Relaxed structures from a DFT study of C2H4 adsorbed on AlN(0001), with NH2 on three in four of the top Al atoms and NH3 on the rest

They can include metastable forms and reference structures, such as a clean host or a free molecule. Learned potentials proposed many of the starting structures, and made any amorphous part.

A slab (Al48C2H40N60), relaxed in r2SCAN+rVV10 with the first 57 atoms held:
150
Lattice="10.7517 0 0 -5.3759 9.3113 0 0 0 33" pbc="T T F"
H 1.787 0.009 5
H -0.886 1.552 5
H 1.786 3.095 5
H 7.163 3.113 5
H 4.49 4.656 5
H 1.787 6.216 5
H 7.163 6.199 5
H -0.885 7.759 5
H 1.787 9.303 5
N 7.169 0.002 6.022
N 4.48 1.552 6.023
N 9.854 1.552 6.022
N 1.793 3.106 6.022
N 7.169 3.103 6.022
N -0.896 4.656 6.023
N 4.478 4.656 6.022
N -3.583 6.209 6.023
N 1.793 6.206 6.022
N -0.897 7.76 6.023
N 4.48 7.759 6.023
N -3.583 9.31 6.023
Al 3.621 0.063 6.587
Al 0.896 1.552 6.617
Al 6.199 1.552 6.587
Al 3.62 3.041 6.587
Al -1.755 3.167 6.587
Al 0.823 4.656 6.587
Al 6.272 4.656 6.617
Al -1.755 6.144 6.587
Al 3.62 6.271 6.587
Al 0.896 7.76 6.617
Al 6.199 7.759 6.587
Al 3.621 9.248 6.587
N 3.584 0 8.482
N 8.96 0 8.482
N 0.896 1.552 8.482
N 6.272 1.552 8.482
N -1.792 3.104 8.482
N 3.584 3.104 8.482
N 0.896 4.656 8.482
N 6.272 4.656 8.482
N -1.792 6.207 8.482
N 3.584 6.207 8.482
N -4.48 7.759 8.482
N 0.896 7.759 8.482
Al 1.792 0 9.07
Al 7.168 0 9.07
Al -0.896 1.552 9.07
Al 4.48 1.552 9.07
Al 1.792 3.104 9.07
Al 7.168 3.104 9.07
Al -0.896 4.656 9.07
Al 4.48 4.656 9.07
Al -3.584 6.207 9.07
Al 1.792 6.207 9.07
Al -0.896 7.759 9.07
Al 4.48 7.759 9.07
N 1.791 0.007 10.946
N 7.162 6.203 10.946
N -0.889 7.756 10.946
N -0.892 1.549 10.951
N 4.48 1.554 10.958
N 1.787 3.103 10.951
N 7.169 3.109 10.951
N -0.894 4.654 10.958
N 4.483 4.652 10.952
N 1.794 6.212 10.951
N 4.478 7.758 10.958
N 1.787 9.309 10.951
Al 8.954 0.003 11.565
Al 0.896 1.553 11.582
Al 6.278 1.556 11.565
Al 3.576 3.107 11.567
Al 8.96 3.097 11.566
Al 0.903 4.661 11.567
Al 6.271 4.654 11.583
Al -1.798 6.211 11.554
Al 3.586 6.199 11.568
Al -4.473 7.763 11.554
Al 0.897 7.759 11.582
Al -1.792 9.304 11.553
N 6.275 1.565 13.447
N -1.783 3.095 13.449
N -1.805 6.211 13.429
N -4.47 7.769 13.429
N -1.788 9.298 13.428
N 3.572 9.307 13.448
N 0.897 1.554 13.461
N 3.565 3.099 13.453
N 0.902 4.674 13.454
N 6.271 4.654 13.462
N 3.598 6.193 13.454
N 0.897 7.757 13.46
Al 4.476 1.544 13.969
Al -0.9 4.663 13.97
Al 4.489 7.76 13.97
Al 1.803 0.005 14.065
Al 7.154 0.006 14.083
Al 9.857 1.537 14.086
Al 1.769 3.11 14.085
Al 7.18 3.112 14.088
Al 4.487 4.632 14.086
Al 1.809 6.224 14.085
Al 7.159 6.213 14.065
Al -0.897 7.748 14.064
N 7 0.04 15.925
N 1.882 0.101 15.927
N 9.905 1.39 15.928
N 4.436 1.464 15.901
N 1.587 3.163 15.93
N 7.291 3.222 15.932
N 4.533 4.445 15.93
N -0.946 4.74 15.902
N 7.036 6.233 15.926
N 1.95 6.357 15.93
N -0.853 7.631 15.926
N 4.579 7.762 15.903
H 1.029 0.561 16.243
H 5.234 0.885 16.199
H 3.536 1.018 16.179
H -1.845 4.341 16.206
H 7.063 5.264 16.242
H -0.882 5.743 16.178
H 5.415 7.205 16.18
H -0.027 8.137 16.243
H 4.683 8.741 16.205
H 4.529 2.414 16.27
H -0.17 4.185 16.272
H 3.71 7.367 16.271
H 7.231 0.874 16.443
H -0.307 2.085 16.429
H 7.919 2.624 16.448
H 6.423 3.331 16.442
H 1.792 4.033 16.399
H 3.678 4.185 16.4
H 2.602 5.741 16.394
H -2.928 6.661 16.399
H -1.618 8.099 16.398
H -3.516 8.515 16.398
H 1.964 8.537 16.422
H 9.083 1.153 16.461
H 1.905 2.393 16.504
H 5.042 5.103 16.505
H 1.124 6.461 16.505
H 3.04 9.094 18.842
H 6.565 1.403 18.884
C 8.585 0.831 19.062
C 7.587 1.704 19.086
H 9.609 1.128 19.257
H 7.753 2.754 19.302

A slab (Al48C2H40N60), relaxed in r2SCAN+rVV10 with the first 57 atoms held:
150
Lattice="10.7517 0 0 -5.3759 9.3113 0 0 0 33" pbc="T T F"
H 1.787 0.009 5
H -0.886 1.552 5
H 1.786 3.095 5
H 7.163 3.113 5
H 4.49 4.656 5
H 1.787 6.216 5
H 7.163 6.199 5
H -0.885 7.759 5
H 1.787 9.303 5
N 7.169 0.002 6.022
N 4.48 1.552 6.023
N 9.854 1.552 6.022
N 1.793 3.106 6.022
N 7.169 3.103 6.022
N -0.896 4.656 6.023
N 4.478 4.656 6.022
N -3.583 6.209 6.023
N 1.793 6.206 6.022
N -0.897 7.76 6.023
N 4.48 7.759 6.023
N -3.583 9.31 6.023
Al 3.621 0.063 6.587
Al 0.896 1.552 6.617
Al 6.199 1.552 6.587
Al 3.62 3.041 6.587
Al -1.755 3.167 6.587
Al 0.823 4.656 6.587
Al 6.272 4.656 6.617
Al -1.755 6.144 6.587
Al 3.62 6.271 6.587
Al 0.896 7.76 6.617
Al 6.199 7.759 6.587
Al 3.621 9.248 6.587
N 3.584 0 8.482
N 8.96 0 8.482
N 0.896 1.552 8.482
N 6.272 1.552 8.482
N -1.792 3.104 8.482
N 3.584 3.104 8.482
N 0.896 4.656 8.482
N 6.272 4.656 8.482
N -1.792 6.207 8.482
N 3.584 6.207 8.482
N -4.48 7.759 8.482
N 0.896 7.759 8.482
Al 1.792 0 9.07
Al 7.168 0 9.07
Al -0.896 1.552 9.07
Al 4.48 1.552 9.07
Al 1.792 3.104 9.07
Al 7.168 3.104 9.07
Al -0.896 4.656 9.07
Al 4.48 4.656 9.07
Al -3.584 6.207 9.07
Al 1.792 6.207 9.07
Al -0.896 7.759 9.07
Al 4.48 7.759 9.07
N 1.791 0.007 10.945
N 7.163 6.203 10.945
N -0.889 7.757 10.946
N -0.892 1.549 10.951
N 4.481 1.554 10.958
N 1.787 3.103 10.951
N 7.169 3.108 10.952
N -0.895 4.655 10.958
N 4.484 4.652 10.951
N 1.794 6.213 10.951
N 4.478 7.759 10.958
N 1.787 9.31 10.952
Al 8.953 0.004 11.566
Al 0.895 1.554 11.582
Al 6.278 1.556 11.567
Al 3.576 3.107 11.566
Al 8.96 3.097 11.567
Al 0.903 4.662 11.567
Al 6.271 4.654 11.582
Al -1.798 6.212 11.553
Al 3.585 6.199 11.566
Al -4.473 7.763 11.552
Al 0.898 7.759 11.583
Al -1.792 9.305 11.553
N -1.804 6.213 13.429
N -4.469 7.769 13.427
N -1.789 9.299 13.427
N 0.896 1.554 13.46
N 6.275 1.564 13.452
N -1.783 3.096 13.452
N 3.564 3.099 13.45
N 0.902 4.675 13.451
N 6.271 4.655 13.461
N 3.598 6.193 13.451
N 0.898 7.758 13.462
N 3.572 9.309 13.45
Al 4.474 1.545 13.969
Al -0.899 4.665 13.97
Al 4.489 7.758 13.965
Al 1.802 0.005 14.063
Al 7.155 0.005 14.09
Al 9.859 1.538 14.088
Al 1.768 3.111 14.084
Al 7.179 3.114 14.089
Al 4.486 4.631 14.082
Al 1.811 6.224 14.088
Al 7.16 6.214 14.064
Al -0.896 7.75 14.063
N 1.88 0.104 15.924
N 7.007 0.056 15.934
N 9.891 1.384 15.933
N 4.42 1.476 15.901
N 1.577 3.174 15.926
N 7.295 3.223 15.934
N 4.539 4.44 15.924
N -0.939 4.751 15.901
N 7.045 6.238 15.928
N 1.938 6.361 15.928
N -0.854 7.644 15.925
N 4.593 7.761 15.893
H 1.033 0.573 16.243
H 5.208 0.898 16.216
H 3.517 1.032 16.174
H -1.837 4.358 16.212
H 7.066 5.268 16.243
H -0.87 5.754 16.176
H 5.433 7.205 16.164
H -0.027 8.15 16.238
H 4.701 8.738 16.195
H 4.511 2.431 16.262
H -0.161 4.194 16.268
H 3.735 7.365 16.282
H 7.178 0.918 16.429
H 9.052 1.113 16.422
H 7.95 2.64 16.432
H 1.791 4.054 16.377
H 3.67 4.227 16.394
H 2.6 5.8 16.445
H -2.908 6.659 16.389
H -1.618 8.116 16.395
H -3.52 8.521 16.4
H -0.35 2.081 16.46
H 1.9 2.415 16.511
H 6.435 3.321 16.459
H 5.046 5.109 16.488
H 1.119 6.508 16.501
H 1.977 8.576 16.462
H 5.437 6.358 18.564
H 3.512 7.886 18.762
C 4.503 6.044 19.02
C 3.467 6.864 19.123
H 4.459 5.024 19.385
H 2.533 6.551 19.576

A slab (Al48C2H40N60), relaxed in r2SCAN+rVV10 with the first 57 atoms held:
150
Lattice="10.7517 0 0 -5.3759 9.3113 0 0 0 33" pbc="T T F"
H 1.787 0.009 5
H -0.886 1.552 5
H 1.786 3.095 5
H 7.163 3.113 5
H 4.49 4.656 5
H 1.787 6.216 5
H 7.163 6.199 5
H -0.885 7.759 5
H 1.787 9.303 5
N 7.169 0.002 6.022
N 4.48 1.552 6.023
N 9.854 1.552 6.022
N 1.793 3.106 6.022
N 7.169 3.103 6.022
N -0.896 4.656 6.023
N 4.478 4.656 6.022
N -3.583 6.209 6.023
N 1.793 6.206 6.022
N -0.897 7.76 6.023
N 4.48 7.759 6.023
N -3.583 9.31 6.023
Al 3.621 0.063 6.587
Al 0.896 1.552 6.617
Al 6.199 1.552 6.587
Al 3.62 3.041 6.587
Al -1.755 3.167 6.587
Al 0.823 4.656 6.587
Al 6.272 4.656 6.617
Al -1.755 6.144 6.587
Al 3.62 6.271 6.587
Al 0.896 7.76 6.617
Al 6.199 7.759 6.587
Al 3.621 9.248 6.587
N 3.584 0 8.482
N 8.96 0 8.482
N 0.896 1.552 8.482
N 6.272 1.552 8.482
N -1.792 3.104 8.482
N 3.584 3.104 8.482
N 0.896 4.656 8.482
N 6.272 4.656 8.482
N -1.792 6.207 8.482
N 3.584 6.207 8.482
N -4.48 7.759 8.482
N 0.896 7.759 8.482
Al 1.792 0 9.07
Al 7.168 0 9.07
Al -0.896 1.552 9.07
Al 4.48 1.552 9.07
Al 1.792 3.104 9.07
Al 7.168 3.104 9.07
Al -0.896 4.656 9.07
Al 4.48 4.656 9.07
Al -3.584 6.207 9.07
Al 1.792 6.207 9.07
Al -0.896 7.759 9.07
Al 4.48 7.759 9.07
N 1.79 0.007 10.945
N 7.162 6.203 10.946
N -0.89 7.757 10.946
N -0.893 1.549 10.952
N 4.48 1.554 10.958
N 1.786 3.103 10.951
N 7.168 3.108 10.951
N -0.895 4.654 10.958
N 4.483 4.651 10.951
N 1.794 6.212 10.951
N 4.478 7.759 10.958
N 1.787 9.31 10.951
Al 8.953 0.003 11.566
Al 0.895 1.554 11.582
Al 6.277 1.556 11.567
Al 3.575 3.107 11.567
Al 8.96 3.097 11.567
Al 0.903 4.661 11.567
Al 6.271 4.654 11.583
Al -1.798 6.212 11.553
Al 3.585 6.199 11.567
Al -4.474 7.762 11.553
Al 0.897 7.759 11.582
Al -1.793 9.304 11.553
N -1.806 6.212 13.428
N -4.471 7.768 13.428
N -1.79 9.299 13.428
N 3.571 9.307 13.449
N 0.896 1.554 13.46
N 6.274 1.564 13.451
N -1.783 3.095 13.451
N 3.563 3.099 13.452
N 0.902 4.675 13.452
N 6.27 4.654 13.462
N 3.597 6.193 13.452
N 0.896 7.758 13.461
Al 4.473 1.545 13.97
Al -0.9 4.665 13.969
Al 4.489 7.758 13.969
Al 1.801 0.005 14.064
Al 7.153 0.004 14.088
Al 9.858 1.537 14.086
Al 1.767 3.111 14.086
Al 7.179 3.112 14.09
Al 4.486 4.632 14.084
Al 1.809 6.225 14.085
Al 7.158 6.213 14.064
Al -0.898 7.749 14.063
N 1.873 0.103 15.925
N 6.998 0.064 15.932
N 9.888 1.373 15.928
N 4.418 1.469 15.901
N 1.578 3.165 15.928
N 7.287 3.215 15.932
N 4.531 4.442 15.928
N -0.94 4.755 15.897
N 7.037 6.23 15.926
N 1.949 6.366 15.928
N -0.851 7.639 15.925
N 4.579 7.755 15.901
H 1.017 0.562 16.236
H 5.207 0.887 16.212
H 3.513 1.028 16.174
H -1.835 4.368 16.219
H 7.064 5.259 16.235
H -0.868 5.759 16.169
H 5.414 7.196 16.177
H -0.027 8.15 16.237
H 4.686 8.732 16.207
H 4.513 2.42 16.268
H -0.169 4.196 16.273
H 3.708 7.361 16.266
H 7.174 0.94 16.402
H 9.037 1.114 16.402
H 1.781 4.032 16.405
H 3.67 4.189 16.394
H 2.591 5.747 16.403
H -2.928 6.658 16.4
H -1.618 8.103 16.398
H -3.523 8.519 16.4
H -0.382 2.085 16.462
H 1.873 2.39 16.506
H 7.961 2.674 16.453
H 6.432 3.322 16.463
H 5.039 5.1 16.504
H 1.126 6.493 16.501
H 1.983 8.6 16.473
H 8.137 3.924 19.024
H -0.161 4.132 19.031
H 8.293 2.087 19.1
H -0.004 2.293 19.096
C 8.782 3.054 19.064
C -0.649 3.164 19.065

A slab (Al48C2H40N60), relaxed in r2SCAN+rVV10 with the first 57 atoms held:
150
Lattice="10.7517 0 0 -5.3759 9.3113 0 0 0 33" pbc="T T F"
H 1.787 0.009 5
H -0.886 1.552 5
H 1.786 3.095 5
H 7.163 3.113 5
H 4.49 4.656 5
H 1.787 6.216 5
H 7.163 6.199 5
H -0.885 7.759 5
H 1.787 9.303 5
N 7.169 0.002 6.022
N 4.48 1.552 6.023
N 9.854 1.552 6.022
N 1.793 3.106 6.022
N 7.169 3.103 6.022
N -0.896 4.656 6.023
N 4.478 4.656 6.022
N -3.583 6.209 6.023
N 1.793 6.206 6.022
N -0.897 7.76 6.023
N 4.48 7.759 6.023
N -3.583 9.31 6.023
Al 3.621 0.063 6.587
Al 0.896 1.552 6.617
Al 6.199 1.552 6.587
Al 3.62 3.041 6.587
Al -1.755 3.167 6.587
Al 0.823 4.656 6.587
Al 6.272 4.656 6.617
Al -1.755 6.144 6.587
Al 3.62 6.271 6.587
Al 0.896 7.76 6.617
Al 6.199 7.759 6.587
Al 3.621 9.248 6.587
N 3.584 0 8.482
N 8.96 0 8.482
N 0.896 1.552 8.482
N 6.272 1.552 8.482
N -1.792 3.104 8.482
N 3.584 3.104 8.482
N 0.896 4.656 8.482
N 6.272 4.656 8.482
N -1.792 6.207 8.482
N 3.584 6.207 8.482
N -4.48 7.759 8.482
N 0.896 7.759 8.482
Al 1.792 0 9.07
Al 7.168 0 9.07
Al -0.896 1.552 9.07
Al 4.48 1.552 9.07
Al 1.792 3.104 9.07
Al 7.168 3.104 9.07
Al -0.896 4.656 9.07
Al 4.48 4.656 9.07
Al -3.584 6.207 9.07
Al 1.792 6.207 9.07
Al -0.896 7.759 9.07
Al 4.48 7.759 9.07
N 1.791 0.007 10.945
N 7.162 6.202 10.946
N -0.889 7.756 10.945
N -0.892 1.549 10.952
N 4.481 1.554 10.957
N 1.787 3.103 10.951
N 7.169 3.108 10.952
N -0.894 4.654 10.958
N 4.484 4.652 10.951
N 1.794 6.212 10.951
N 4.478 7.759 10.958
N 1.788 9.31 10.951
Al 8.954 0.003 11.567
Al 0.895 1.553 11.582
Al 6.278 1.556 11.566
Al 3.576 3.107 11.566
Al 8.96 3.097 11.568
Al 0.903 4.661 11.567
Al 6.271 4.654 11.583
Al -1.798 6.211 11.553
Al 3.586 6.199 11.567
Al -4.473 7.762 11.552
Al 0.898 7.759 11.582
Al -1.792 9.304 11.552
N -1.804 6.211 13.428
N -4.47 7.767 13.427
N -1.788 9.298 13.426
N 0.896 1.552 13.46
N 6.276 1.564 13.45
N -1.782 3.095 13.453
N 3.565 3.099 13.451
N 0.902 4.675 13.452
N 6.27 4.654 13.462
N 3.598 6.193 13.453
N 0.898 7.759 13.461
N 3.573 9.308 13.452
Al 4.474 1.545 13.966
Al -0.899 4.664 13.97
Al 4.49 7.758 13.969
Al 1.802 0.003 14.06
Al 7.155 0.005 14.088
Al 9.859 1.537 14.09
Al 1.768 3.11 14.083
Al 7.179 3.113 14.089
Al 4.485 4.631 14.088
Al 1.81 6.225 14.085
Al 7.159 6.213 14.063
Al -0.896 7.749 14.062
N 1.882 0.088 15.921
N 7.005 0.057 15.933
N 9.899 1.387 15.936
N 4.422 1.462 15.895
N 1.579 3.172 15.924
N 7.295 3.218 15.933
N 4.532 4.444 15.931
N -0.942 4.75 15.902
N 7.04 6.233 15.925
N 1.953 6.365 15.928
N -0.854 7.637 15.924
N 4.583 7.756 15.901
H 1.047 0.576 16.24
H 5.212 0.88 16.203
H 3.52 1.015 16.169
H -1.841 4.36 16.211
H 7.06 5.264 16.241
H -0.873 5.755 16.175
H 5.417 7.192 16.175
H -0.028 8.142 16.242
H 4.697 8.731 16.207
H 4.511 2.406 16.279
H -0.167 4.193 16.273
H 3.712 7.365 16.27
H 7.183 0.921 16.421
H 9.066 1.121 16.439
H 7.956 2.64 16.43
H 1.781 4.056 16.37
H 3.684 4.177 16.411
H 2.604 5.751 16.396
H -2.923 6.657 16.398
H -1.622 8.11 16.387
H -3.546 8.5 16.386
H -0.333 2.086 16.451
H 1.921 2.432 16.522
H 6.438 3.313 16.462
H 5.047 5.095 16.509
H 1.132 6.482 16.507
H 1.979 8.581 16.463
H 3.515 0.59 18.672
H 1.184 1.352 18.674
C 3.227 1.52 19.149
C 1.967 1.931 19.15
H 4.015 2.095 19.621
H 1.67 2.861 19.623
